Relaxed structures from a DFT study of a free-standing 0.49 nm thick (100) film of Ni2Si (Pnma); 12 atomic layers, both faces Ni-terminated and cut 0.63 Å above the next Ni layer

They can include metastable forms, forms that only their symmetry keeps from distorting, and reference structures, such as a clean host or a free molecule. Many lattices were held, and may come from another functional.

A film (8 Ni and 4 Si atoms), relaxed in PBEsol:
12
Lattice="3.6987 0 0 0 7.0085 0 0 0 19.5" pbc="T T F"
Ni 2.774 1.473 7.74
Si 2.774 6.23 8.266
Si 0.925 2.673 8.423
Ni 2.774 3.918 8.594
Ni 0.925 0.443 8.961
Ni 0.925 5.103 9.388
Ni 2.774 1.906 10.112
Ni 2.774 6.566 10.539
Ni 0.925 3.09 10.906
Si 2.774 4.335 11.077
Si 0.925 0.779 11.234
Ni 0.925 5.536 11.76

A film (8 Ni and 4 Si atoms), relaxed in r2SCAN:
12
Lattice="3.6987 0 0 0 7.0085 0 0 0 19.5" pbc="T T F"
Ni 2.774 1.473 7.725
Si 2.774 6.233 8.268
Si 0.925 2.681 8.382
Ni 2.774 3.916 8.636
Ni 0.925 0.453 8.957
Ni 0.925 5.12 9.393
Ni 2.774 1.888 10.107
Ni 2.774 6.556 10.543
Ni 0.925 3.092 10.864
Si 2.774 4.327 11.118
Si 0.925 0.775 11.232
Ni 0.925 5.536 11.775
